Relaxed structures: amorphous Co58B34Hf8

A learned potential made each cell by melting and quenching, and DFT then relaxed it at 0 K.

A cell of the glass, with its volume free (34 B, 58 Co and 8 Hf atoms), relaxed in r2SCAN:
100
Lattice="9.8784 0 0 0 9.8784 0 0 0 9.8784" pbc="T T T"
Co 2.819 6.807 0.148
B 3.924 5.014 0.24
B 8.65 0.591 0.265
Hf 7.96 6.421 0.305
Co 0.834 1.178 0.514
B 3.772 8.869 0.543
Co 1.779 8.823 0.559
Co 8.801 2.531 0.811
Co 5.158 7.439 0.926
B 7.209 9.342 0.936
Co 2.094 4.8 1.074
Co 5.855 4.884 1.115
Co 6.169 2.259 1.204
Co 9.326 8.747 1.247
Co 3.916 3.264 1.254
B 1.522 2.933 1.385
B 7.662 4.113 1.372
Co 9.73 4.564 1.921
Co 1.01 6.857 1.872
Hf 3.024 1.021 2.069
Co 5.504 0.002 2.253
Co 8.085 0.664 2.302
B 6.168 6.446 2.269
B 9.018 6.965 2.508
Co 7.318 8.053 2.495
Co 3.339 8.278 2.456
B 1.343 8.83 2.496
B 0.178 0.262 2.573
Co 0.347 2.165 2.767
Hf 4.019 5.61 2.903
B 5.287 7.964 2.932
Co 7.919 2.986 3.011
Co 7.659 5.43 2.978
B 1.531 5.312 3.056
B 6.529 1.497 3.205
Co 2.364 3.477 3.217
Co 4.966 2.961 3.323
Co 9.508 8.561 3.803
Co 1.509 0.289 4.129
Co 9.869 6.059 4.08
B 8.168 7.117 4.154
Co 6.206 6.869 4.314
B 5.139 1.213 4.357
B 4.381 7.623 4.393
Co 6.575 9.554 4.384
Co 9.799 3.826 4.471
Hf 2.002 7.491 4.537
Co 4.005 9.512 4.468
B 1.295 2.362 4.634
B 7.76 3.985 4.697
B 3.815 3.988 4.777
Hf 9.02 1.113 4.931
Co 3.218 1.898 4.902
Co 6.771 2.211 5.066
Co 5.877 4.534 5.104
Co 2.071 4.991 5.068
B 4.903 2.751 5.502
Co 8.032 5.781 5.714
B 2.545 9.651 5.744
Co 4.094 6.243 5.753
Co 8 8.297 5.809
B 0.702 9.221 5.775
B 0.196 5.22 6.06
B 6.025 6.289 6.168
Co 5.465 8.284 6.162
Co 0.185 7.273 6.326
B 3.528 8.208 6.398
Co 1.445 1.269 6.52
Co 8.543 3.548 6.542
Co 7.03 0.278 6.725
Co 1.167 3.52 6.68
Co 3.834 3.921 6.845
Hf 4.366 0.821 7.113
B 8.096 1.775 7.156
Co 6.168 2.726 7.193
Co 9.471 9.741 7.338
Co 6.621 4.892 7.48
Co 1.926 8.846 7.489
Hf 2.255 6.052 7.627
Co 6.97 7.11 7.666
B 8.781 7.594 7.763
B 6.04 8.99 7.925
Co 9.329 5.416 7.993
Co 9.612 2.3 8.36
B 1.195 0.739 8.459
Co 4.149 8.202 8.451
Co 4.954 5.956 8.679
Co 7.078 1.476 8.974
Hf 2.37 2.961 8.968
Co 5.072 3.545 9.041
Co 7.853 8.983 8.972
Co 0.383 7.471 9.052
Co 7.563 3.783 9.174
B 6.109 7.835 9.22
Co 3.067 0.493 9.256
B 0.102 9.474 9.308
B 9.485 4.228 9.688
Co 5.491 9.805 9.72
B 4.52 1.76 9.779
B 0.644 5.659 9.864

A cell of the glass, with its volume free (34 B, 58 Co and 8 Hf atoms), relaxed in r2SCAN:
100
Lattice="9.8696 0 0 0 9.8696 0 0 0 9.8696" pbc="T T T"
Co 3.56 6.429 0.02
Co 3.035 8.704 0.073
Co 8.668 3.915 0.21
Co 6.195 0.584 0.632
Hf 2.438 1.459 0.594
B 7.895 1.82 0.676
Co 7.039 5.75 0.72
Co 5.354 8.009 0.744
B 9.612 8.218 0.726
B 0.551 9.763 0.852
B 1.826 5.681 1.013
Co 0.931 3.831 1.221
Co 6.675 3.307 1.339
Co 4.604 2.231 1.407
Co 7.751 7.993 1.381
Co 9.63 6.158 1.524
Co 3.529 4.605 1.69
Co 8.495 0.281 1.827
B 4.428 6.415 1.832
B 2.004 9.287 1.818
B 5.557 5.007 1.977
Co 4.106 9.699 1.997
Co 2.586 7.358 2.15
B 6.264 9.106 2.246
Co 8.717 2.656 2.396
Co 0.779 1.14 2.587
B 9.44 4.539 2.719
B 8.058 6.588 2.731
Co 0.193 8.361 2.667
Co 6.086 6.876 2.867
Co 6.48 1.183 3.002
Co 2.671 2.98 3.043
Co 1.537 5.283 3.085
B 4.254 7.572 3.143
B 0.725 3.192 3.249
Co 5.257 3.437 3.19
Co 7.406 4.736 3.157
B 1.425 7.145 3.78
Co 2.107 9.384 3.811
Co 4.109 1.397 3.853
B 7.336 2.725 4.036
Co 5.24 9.065 4.032
Co 9.323 6.15 4.189
Hf 7.907 8.58 4.235
Co 8.769 1.162 4.29
B 0.337 9.668 4.538
Co 9.135 3.642 4.563
B 1.393 4.174 4.682
Hf 3.969 5.057 4.67
B 5.259 7.202 4.655
Co 3.257 7.655 4.887
B 3.536 9.778 5.039
B 7.107 4.121 5.126
B 1.702 6.024 5.131
Co 5.597 2.734 5.247
Co 6.837 6.128 5.217
Hf 1.551 1.873 5.297
Co 6.409 0.657 5.435
Co 0.726 7.833 5.489
B 0.307 4.101 6.168
B 4.734 6.931 6.285
Co 6.212 8.286 6.319
Co 8.434 4.95 6.448
Co 4.146 1.03 6.51
Co 2.16 4.529 6.484
B 4.179 8.827 6.452
Co 2.162 9.499 6.472
Co 9.608 9.808 6.528
Hf 8.207 2.251 6.641
Co 8.481 7.419 6.589
B 7.702 9.58 6.575
Co 4.047 3.317 6.941
Co 6.248 4.066 7.099
B 5.778 2.053 7.204
Hf 2.562 7.155 7.437
Co 0.391 5.944 7.542
Co 4.484 5.519 7.649
B 0.246 8.033 7.642
B 0.324 1.363 7.813
Co 6.12 0.224 7.878
Co 2.231 1.858 7.872
Co 6.858 6.219 7.88
Co 0.204 3.475 8.088
B 3.273 0.054 8.232
Co 4.89 7.959 8.254
B 8.622 5.1 8.44
Co 1.145 9.573 8.678
Co 4.539 1.826 8.855
Co 6.897 2.413 8.942
Hf 8.38 9.627 8.932
Hf 2.563 4.238 9.001
B 7.055 4.397 8.968
Co 8.756 7.054 9.154
B 5.443 6.29 9.357
B 6.821 7.504 9.434
B 0.271 5.264 9.512
B 4.643 9.735 9.487
Co 1.193 7.151 9.645
Co 5.152 4.229 9.691
Co 9.809 1.761 9.867

A cell of the glass, with its volume free (34 B, 58 Co and 8 Hf atoms), relaxed in r2SCAN:
100
Lattice="9.8987 0 0 0 9.8987 0 0 0 9.8987" pbc="T T T"
Co 9.114 1.513 0.088
B 7.148 1.778 0.226
Co 4.685 8.238 0.238
Co 7.405 3.838 0.279
Co 2.344 9.01 0.415
Co 0.999 2.883 0.481
B 2.92 3.396 0.638
Co 6.461 -0.001 0.747
B 1.493 7.185 0.659
Hf 9.296 8.916 0.663
B 1.021 0.82 0.768
Co 1.863 5.194 0.858
Co 5.781 5.642 1.049
Co 2.91 1.393 1.179
B 4.595 0.195 1.321
Co 8.136 6.206 1.277
Hf 5.3 2.647 1.584
B 3.632 4.798 1.693
B 0.262 6.158 1.703
Co 3.427 6.926 1.674
Co 7.893 1.431 2.208
Co 5.932 7.822 2.168
B 1.545 9.833 2.158
Co 0.426 1.592 2.468
Co 2.034 3.378 2.545
B 7.965 7.725 2.541
Co 1.277 7.916 2.529
B 7.371 9.346 2.48
Co 3.477 9.185 2.624
Hf 9.011 3.966 2.743
B 3.746 3.902 3.141
Co 5.694 0.346 3.189
Co 6.901 5.831 3.315
Co 9.261 9.358 3.283
Co 4.463 5.826 3.419
Co 9.275 6.572 3.48
Co 3.536 1.743 3.595
Hf 1.801 5.63 3.705
B 7.58 0.353 4.098
Co 5.384 3.754 4.051
Co 1.691 0.169 4.172
Co 7.117 2.347 4.197
B 1.073 2.91 4.177
Co 5.002 8.013 4.35
Co 7.412 7.961 4.482
B 4.097 9.832 4.484
B 7.138 4.283 4.585
Co 2.776 7.954 4.589
Co 9.364 1.699 4.678
Co 0.33 8.123 4.995
B 3.789 6.292 5.306
B 8.638 9.542 5.329
Co 5.181 1.537 5.376
Co 8.252 5.534 5.442
B 8.343 3.398 5.546
Hf 3.325 3.685 5.48
Co 5.843 6.003 5.554
B 0.156 6.16 5.558
B 3.221 0.905 5.67
Co 0.375 4.076 5.705
B 0.369 0.285 5.753
Co 6.713 9.694 5.934
Co 1.593 1.862 5.955
B 5.755 7.96 6.126
Co 1.959 6.274 6.322
Co 5.988 3.819 6.459
Co 7.3 1.955 6.622
Co 1.905 8.978 6.597
Co 4.336 9.364 6.652
B 0.384 7.557 6.823
B 3.388 7.53 6.984
Co 9.506 2.049 7.224
Co 4.034 5.496 7.184
Hf 7.79 7.451 7.24
Co 3.817 1.929 7.344
Co 9.376 9.427 7.265
B 5.66 0.825 7.459
Co 8.191 4.145 7.634
Co 9.77 5.822 7.608
B 4.426 3.705 7.833
Co 5.158 7.385 7.956
Hf 1.898 4.044 8.112
Hf 1.666 0.858 8.426
Co 6.087 5.259 8.41
B 3.179 8.72 8.366
Co 7.506 0.348 8.462
B 7.897 2.385 8.612
B 5.928 9.127 8.588
Co 5.837 2.491 8.672
Co 0.818 7.923 8.67
B 9.582 3.079 8.858
B 7.882 5.654 9.126
Co 3.002 6.772 9.056
Co 4.349 0.473 9.173
B 1.057 6.08 9.191
B 3.795 2.527 9.293
B 9.148 6.79 9.382
Co 4.16 4.628 9.603
Co 6.987 7.623 9.675
Co 9.586 4.775 9.851

A cell of the glass, with its volume free (34 B, 58 Co and 8 Hf atoms), relaxed in r2SCAN:
100
Lattice="9.9076 0 0 0 9.9076 0 0 0 9.9076" pbc="T T T"
B 8.739 4.785 0.212
Co 6.913 5.604 0.272
B 3.224 9.696 0.348
B 5.254 2.319 0.4
Co 2.837 6.485 0.448
Hf 3.028 3.728 0.503
Co 9.288 1.509 0.712
B 5.492 4.114 0.734
Hf 1.079 8.178 0.825
B 1.267 2.119 1.146
Co 8.357 8.893 1.079
Co 4.784 0.572 1.248
Co 7.497 3.407 1.328
Co 0.173 3.796 1.252
B 7.241 7.233 1.265
B 1.294 5.559 1.413
Co 4.858 5.981 1.641
Co 9.145 6.266 1.562
Co 2.095 0.449 1.961
Co 3.576 8.379 2.041
Co 7.233 0.982 2.208
Co 5.31 2.706 2.304
B 6.091 4.615 2.303
B 2.987 5.655 2.346
B 8.67 2.375 2.502
Co 6.197 8.615 2.504
B 8.174 7.721 2.641
Co 2.874 2.472 2.803
B 3.721 0.531 3.018
Co 1.523 6.871 3.029
B 5.49 0.62 3.11
Co 0.591 2.131 3.108
Co 1.567 4.367 3.127
Co 6.834 6.261 3.228
B 1.89 8.84 3.196
Co 8.971 4.335 3.39
Hf 9.432 9.672 3.387
Co 4.189 4.379 3.579
Co 4.084 6.877 3.726
B 6.467 1.888 3.835
Co 6.666 3.894 4.012
Co 9.155 6.759 4.078
B 2.658 5.572 4.216
B 7.632 8.058 4.246
B 5.859 7.756 4.303
Co 4.537 9.327 4.45
Co 2.21 0.528 4.48
Co 4.426 1.899 4.465
Co 8.384 2.102 4.481
Co 6.897 0.006 4.598
B 0.361 3.368 4.575
B 7.84 5.314 4.852
Co 1.149 8.082 4.955
B 5.095 3.659 5.279
Co 0.858 5.517 5.29
B 4.571 7.65 5.52
Hf 2.487 3.315 5.633
Co 5.312 5.711 5.566
B 3.668 0.782 5.843
Co 0.334 1.537 5.752
Co 6.361 2.049 5.832
Co 2.958 6.412 5.943
Co 8.998 8.67 5.943
Co 9.282 3.887 6.128
Co 6.721 7.89 6.081
Co 2.963 8.768 6.234
Co 6.987 4.236 6.363
Co 8.689 6.288 6.414
B 0.962 9.259 6.652
Co 7.352 0.178 6.914
Co 2.221 0.93 7.225
Co 4.564 3.19 7.164
B 4.059 5.411 7.196
Co 4.988 9.889 7.194
B 0.377 5.267 7.38
Co 1.128 7.222 7.405
Co 4.658 7.44 7.433
Co 8.014 2.373 7.543
B 5.63 4.769 7.604
Co 9.527 0.505 7.745
B 5.887 1.771 7.726
Co 6.671 6.387 7.836
Co 2.421 4.687 7.957
B 6.46 8.547 7.959
B 2.844 2.662 8.114
Co 8.398 4.725 8.23
B 2.998 6.655 8.306
Hf 0.515 2.96 8.465
B 0.848 9.017 8.453
Co 2.862 8.681 8.611
Hf 8.623 7.523 8.813
Co 4.124 1.317 8.91
Co 6.275 3.389 8.959
Co 4.666 5.439 9.149
Co 0.622 5.593 9.424
Hf 7.05 0.635 9.493
Co 1.571 0.778 9.533
B 8.223 3.042 9.478
B 9.548 9.704 9.589
Hf 5.241 8.018 9.906
